Relaxed structures: C2/m Y2Si2O7(110) on F-43m CdSe(110)

4 cells of Y2Si2O7(110) on 4 of CdSe(110), with [1-1-2] along [1-1-2]; the film is strained by +4.0% and −4.0% in the plane and +0.5% along its normal. The learned potential PET-MAD placed the film on the substrate, for up to three pairs of terminations. DFT then relaxed up to 6 Å on each side of the interface, with the rest of the substrate held and the rest of the film rigid, and the same atoms of each slab alone.

The interface (44 Cd, 112 O, 44 Se, 32 Si and 32 Y atoms), relaxed in r2SCAN+rVV10:
264
Lattice="4.3211 6.1109 0 -12.9632 6.1109 0 0 0 57.6" pbc="T T F"
Se -2.155 1.693 6.697
Se -10.797 7.804 6.697
Se -6.476 7.804 6.697
Se -2.155 7.804 6.697
Cd 0.005 0.479 7.429
Cd -8.637 6.59 7.429
Cd -4.316 6.59 7.429
Cd 0.005 6.59 7.429
Cd -6.477 3.071 8.921
Cd -2.156 3.071 8.921
Cd 2.165 3.071 8.921
Cd -6.477 9.182 8.921
Se -8.639 4.598 9.091
Se -4.318 4.598 9.091
Se 0.003 4.598 9.091
Se -8.639 10.708 9.091
Cd 0.005 0.041 11.248
Se -2.156 1.574 11.159
Cd -8.637 6.152 11.248
Cd -4.316 6.152 11.248
Cd 0.005 6.152 11.248
Se -10.798 7.685 11.159
Se -6.477 7.685 11.159
Se -2.156 7.685 11.159
Cd -6.482 3.055 13.354
Cd -2.16 3.055 13.354
Cd 2.16 3.055 13.354
Se -8.642 4.583 13.354
Se -4.321 4.583 13.354
Se 0 4.583 13.354
Cd -6.482 9.166 13.354
Se -8.642 10.694 13.354
Cd 0 0 15.514
Se -2.16 1.528 15.514
Cd -8.642 6.111 15.514
Cd -4.321 6.111 15.514
Cd 0 6.111 15.514
Se -10.803 7.639 15.514
Se -6.482 7.639 15.514
Se -2.16 7.639 15.514
Cd -6.482 3.055 17.674
Cd -2.16 3.055 17.674
Cd 2.16 3.055 17.674
Se -8.642 4.583 17.674
Se -4.321 4.583 17.674
Se 0 4.583 17.674
Cd -6.482 9.166 17.674
Se -8.642 10.694 17.674
Cd 0 0 19.835
Se -2.16 1.528 19.835
Cd -8.642 6.111 19.835
Cd -4.321 6.111 19.835
Cd 0 6.111 19.835
Se -10.803 7.639 19.835
Se -6.482 7.639 19.835
Se -2.16 7.639 19.835
Cd -6.482 3.055 21.996
Cd -2.16 3.055 21.996
Cd 2.16 3.055 21.996
Se -8.642 4.583 21.996
Se -4.321 4.583 21.996
Se 0 4.583 21.996
Cd -6.482 9.166 21.996
Se -8.642 10.694 21.996
Cd -8.688 6.233 24.075
Cd -4.162 6.169 24.106
Se -10.939 7.595 24.098
Se -6.406 7.58 24.075
Se -2.217 1.504 24.177
Cd 0.001 5.995 24.238
Cd 4.21 6.035 24.203
Se -2.028 7.733 24.195
Cd -6.267 3.485 26.082
Cd -6.357 9.215 26.142
Se -8.749 10.328 26.132
Se -8.59 4.7 26.208
Cd 1.934 2.891 26.344
Se -3.982 4.801 26.379
Cd -2.167 2.815 26.489
Se -0.142 4.529 26.47
Cd -3.832 6.844 28.056
Cd -0.469 6.57 28.167
Se -11.046 7.1 28.159
Se -6.304 7.68 28.252
Cd -8.513 6.242 28.358
Cd -8.926 11.651 28.357
Se -2.277 1.091 28.465
Se -1.975 8.635 28.497
O -9.692 10.635 30.269
O -3.585 6.721 30.425
O -0.836 6.156 30.486
O -8.909 6.069 30.553
O -2.462 3.238 30.692
O 0.154 2.284 30.939
O -6.301 5.346 30.907
Y 1.225 5.395 30.923
Y -5.434 8.356 30.934
O -7.257 9.53 30.867
Y -4.227 4.415 31.021
Y -10.908 7.255 30.994
Si -2.165 6.624 31.314
Si -8.725 9.902 31.376
Si -1.38 2.36 31.487
Si -7.81 5.283 31.472
O -4.155 9.922 31.829
O 2.254 7.002 31.891
O -9.619 8.659 31.98
O -1.85 7.937 32.241
O -2.702 5.475 32.323
O -8.642 10.879 32.693
O -4.549 3.663 33.038
O 0.738 4.931 32.981
O -7.755 5.955 33.002
O -5.747 7.929 33.008
O -1.221 2.91 33.06
O -11.057 6.588 33.058
Si -1.191 8.593 33.619
Si -7.706 11.622 33.812
Si -0.172 3.892 33.874
Si -6.697 6.911 33.87
Y -4.556 9.805 34.139
Y 1.935 6.786 34.157
Y -9.939 8.267 34.225
Y -3.419 5.179 34.31
O -0.275 7.502 34.431
O -2.384 9.258 34.535
O -6.725 10.545 34.546
O 0.902 2.917 34.621
O -5.644 5.95 34.644
O -0.194 0.145 34.723
O -1.221 4.692 34.835
O -7.763 7.777 34.75
O -1.922 2.132 35.898
O -4.058 3.883 35.926
O -8.404 5.187 35.898
O 1.343 5.41 35.926
O -3.002 6.715 35.898
O -10.54 6.938 35.926
O -5.138 8.466 35.926
O -9.484 9.771 35.898
Y 0.279 1.612 36.338
Y -6.203 4.668 36.338
Y -0.802 6.196 36.338
Y -7.283 9.251 36.338
Si -3.133 2.833 36.756
Si 2.268 4.361 36.756
Si -9.615 5.888 36.756
Si -4.213 7.416 36.756
O 1.337 3.239 37.479
O -5.144 6.295 37.479
O 0.257 7.822 37.479
O -6.224 10.878 37.479
O -2.44 3.638 37.986
O 2.962 5.165 37.986
O -8.921 6.693 37.986
O -3.52 8.221 37.986
O 0.262 0.99 38.485
O -6.22 4.046 38.485
O -0.819 5.573 38.485
O -7.3 8.629 38.485
Si -1.748 4.453 39.21
Si 3.653 5.98 39.21
Si -8.23 7.508 39.21
Si -2.828 9.036 39.21
Y 1.319 2.619 39.626
Y -5.163 5.674 39.626
Y 0.239 7.202 39.626
Y -6.243 10.258 39.626
O -0.821 3.407 40.044
O -7.302 6.463 40.044
O -1.901 7.99 40.044
O -8.382 11.046 40.044
O -2.96 5.158 40.064
O 2.441 6.686 40.064
O -9.442 8.214 40.064
O -4.04 9.741 40.064
O 0.713 1.27 41.336
O -3.633 2.575 41.308
O 1.769 4.102 41.308
O -5.769 4.325 41.336
O -10.114 5.63 41.308
O -0.367 5.853 41.336
O -4.713 7.158 41.308
O -6.849 8.909 41.336
Y -1.432 2.055 41.748
Y -7.913 5.111 41.748
Y -2.512 6.638 41.748
Y -8.994 9.694 41.748
Si -4.843 3.276 42.167
Si 0.558 4.803 42.167
Si -11.325 6.331 42.167
Si -5.924 7.859 42.167
O -0.373 3.682 42.889
O -6.855 6.737 42.889
O -1.453 8.265 42.889
O -7.935 11.32 42.889
O -4.15 4.08 43.396
O 1.251 5.608 43.396
O -10.632 7.136 43.396
O -5.231 8.663 43.396
O -1.449 1.433 43.895
O -7.931 4.488 43.895
O -2.529 6.016 43.895
O -9.011 9.072 43.895
Si -3.459 4.895 44.62
Si 1.943 6.423 44.62
Si -9.94 7.951 44.62
Si -4.539 9.479 44.62
Y -0.392 3.062 45.037
Y -6.873 6.117 45.037
Y -1.472 7.645 45.037
Y -7.954 10.7 45.037
O -2.531 3.85 45.454
O 2.87 5.378 45.454
O -4.671 5.601 45.474
O -9.013 6.905 45.454
O 0.731 7.129 45.474
O -3.611 8.433 45.454
O -11.152 8.656 45.474
O -5.751 10.184 45.474
O -5.318 3.02 46.636
O 0.084 4.548 46.636
O -11.799 6.076 46.636
O -6.398 7.604 46.636
O -0.958 1.77 46.793
O -7.439 4.825 46.793
O -2.038 6.353 46.793
O -8.52 9.409 46.793
Y -3.133 2.525 47.173
Y 2.268 4.053 47.173
Y -9.615 5.58 47.173
Y -4.213 7.108 47.173
Si 0.061 0.75 47.553
Si -6.42 3.805 47.553
Si -1.019 5.333 47.553
Si -7.501 8.388 47.553
O -1.981 4.258 48.33
O 3.42 5.786 48.33
O -8.463 7.314 48.33
O -3.062 8.841 48.33
O 1.008 1.572 48.6
O -5.473 4.627 48.6
O -0.072 6.155 48.6
O -6.553 9.21 48.6
O -3.473 2.265 49.394
O 1.929 3.792 49.394
O -9.954 5.32 49.394
O -4.553 6.848 49.394
Si 1.213 2.428 50.014
Si -5.269 5.484 50.014
Si 0.133 7.011 50.014
Si -6.349 10.067 50.014
Y -2.253 3.714 50.371
Y 3.148 5.242 50.371
Y -8.735 6.769 50.371
Y -3.333 8.297 50.371
O -0.261 2.702 50.639
O -6.743 5.758 50.639
O -1.342 7.285 50.639
O -7.823 10.341 50.639
O -4.104 4.793 50.908
O 1.297 6.321 50.908
O -10.586 7.849 50.908
O -5.185 9.376 50.908

The strained slab of C2/m Y2Si2O7(110) alone (112 O, 32 Si and 32 Y atoms), relaxed in r2SCAN+rVV10:
176
Lattice="4.3211 6.1109 0 -12.9632 6.1109 0 0 0 33.6" pbc="T T F"
O -3.583 6.895 6.585
O -10.065 9.951 6.585
O -2.545 3.17 6.747
O -9.026 6.226 6.747
O -0.815 6.269 6.698
O -7.297 9.324 6.697
O 0.127 2.416 6.971
O -6.354 5.472 6.971
Y -4.201 4.532 7.149
Y 1.067 5.233 7.073
Y -10.683 7.588 7.15
Y -5.415 8.288 7.073
Si -2.174 6.714 7.446
Si -8.655 9.77 7.446
Si -1.413 2.33 7.538
Si -7.895 5.386 7.538
O 2.269 6.926 7.864
O -4.213 9.982 7.864
O -2.707 5.507 8.422
O -1.929 8.006 8.419
O -9.189 8.563 8.422
O -8.409 11.063 8.418
O -1.258 2.859 9.139
O -4.56 3.701 9.133
O 0.707 4.894 9.126
O -7.74 5.914 9.139
O -11.042 6.757 9.133
O -5.774 7.949 9.126
Si -7.676 11.692 9.749
Si -1.195 8.636 9.75
Si -0.22 3.845 9.993
Si -6.702 6.9 9.993
Y 1.931 6.792 10.213
Y -4.55 9.848 10.213
Y -3.428 5.195 10.419
Y -9.909 8.251 10.419
O -0.271 7.525 10.532
O -6.753 10.58 10.532
O -0.214 0.128 10.685
O 0.862 2.901 10.75
O -6.695 3.184 10.685
O -5.619 5.956 10.75
O -1.252 4.671 10.942
O -7.734 7.726 10.942
O -1.924 2.132 12.001
O -4.061 3.882 12.029
O -8.406 5.187 12.001
O 1.341 5.41 12.029
O -3.005 6.715 12.001
O -10.542 6.938 12.029
O -5.141 8.466 12.029
O -9.486 9.77 12.001
Y 0.276 1.612 12.441
Y -6.205 4.668 12.441
Y -0.804 6.196 12.441
Y -7.286 9.251 12.441
Si -3.135 2.833 12.86
Si 2.266 4.36 12.86
Si -9.617 5.888 12.86
Si -4.216 7.416 12.86
O 1.335 3.239 13.582
O -5.147 6.294 13.582
O 0.255 7.822 13.582
O -6.227 10.877 13.582
O -2.442 3.637 14.089
O 2.959 5.165 14.089
O -8.924 6.693 14.089
O -3.522 8.22 14.089
O 0.259 0.99 14.588
O -6.222 4.045 14.588
O -0.821 5.573 14.588
O -7.303 8.629 14.588
Si -1.75 4.452 15.313
Si 3.651 5.98 15.313
Si -8.232 7.508 15.313
Si -2.831 9.036 15.313
Y 1.317 2.619 15.73
Y -5.165 5.674 15.73
Y 0.236 7.202 15.73
Y -6.245 10.258 15.73
O -0.823 3.407 16.147
O -7.304 6.462 16.147
O -1.903 7.99 16.147
O -8.385 11.046 16.147
O -2.962 5.158 16.167
O 2.439 6.686 16.167
O -9.444 8.213 16.167
O -4.043 9.741 16.167
O 0.711 1.27 17.44
O -3.635 2.574 17.412
O 1.767 4.102 17.412
O -5.771 4.325 17.44
O -10.116 5.63 17.412
O -0.37 5.853 17.44
O -4.715 7.158 17.412
O -6.851 8.908 17.44
Y -1.434 2.055 17.852
Y -7.916 5.111 17.852
Y -2.514 6.638 17.852
Y -8.996 9.694 17.852
Si -4.846 3.275 18.27
Si 0.555 4.803 18.27
Si -11.327 6.331 18.27
Si -5.926 7.859 18.27
O -0.375 3.682 18.992
O -6.857 6.737 18.992
O -1.456 8.265 18.992
O -7.937 11.32 18.992
O -4.153 4.08 19.5
O 1.249 5.608 19.5
O -10.634 7.136 19.5
O -5.233 8.663 19.5
O -1.451 1.433 19.998
O -7.933 4.488 19.998
O -2.531 6.016 19.998
O -9.013 9.071 19.998
Si -3.461 4.895 20.724
Si 1.94 6.423 20.724
Si -9.942 7.951 20.724
Si -4.541 9.478 20.724
Y -0.394 3.062 21.14
Y -6.875 6.117 21.14
Y -1.474 7.645 21.14
Y -7.956 10.7 21.14
O -2.533 3.85 21.558
O 2.868 5.378 21.558
O -4.673 5.601 21.578
O -9.015 6.905 21.558
O 0.728 7.128 21.578
O -3.614 8.433 21.558
O -11.155 8.656 21.578
O -5.753 10.184 21.578
O -5.32 3.02 22.739
O 0.081 4.548 22.739
O -11.802 6.076 22.739
O -6.4 7.603 22.739
O -0.96 1.77 22.896
O -7.442 4.825 22.896
O -2.041 6.353 22.896
O -8.522 9.409 22.896
Y -3.136 2.525 23.276
Y 2.266 4.052 23.276
Y -9.617 5.58 23.276
Y -4.216 7.108 23.276
Si 0.059 0.749 23.656
Si -6.423 3.805 23.656
Si -1.021 5.332 23.656
Si -7.503 8.388 23.656
O -1.984 4.258 24.433
O 3.418 5.786 24.433
O -8.465 7.313 24.433
O -3.064 8.841 24.433
O 1.006 1.572 24.703
O -5.475 4.627 24.703
O -0.074 6.155 24.703
O -6.556 9.21 24.703
O -3.475 2.265 25.497
O 1.926 3.792 25.497
O -9.957 5.32 25.497
O -4.555 6.848 25.497
Si 1.21 2.428 26.117
Si -5.271 5.483 26.117
Si 0.13 7.011 26.117
Si -6.351 10.067 26.117
Y -2.256 3.714 26.474
Y 3.146 5.242 26.474
Y -8.737 6.769 26.474
Y -3.336 8.297 26.474
O -0.264 2.702 26.742
O -6.745 5.758 26.742
O -1.344 7.285 26.742
O -7.825 10.341 26.742
O -4.107 4.793 27.011
O 1.295 6.321 27.011
O -10.588 7.848 27.011
O -5.187 9.376 27.011
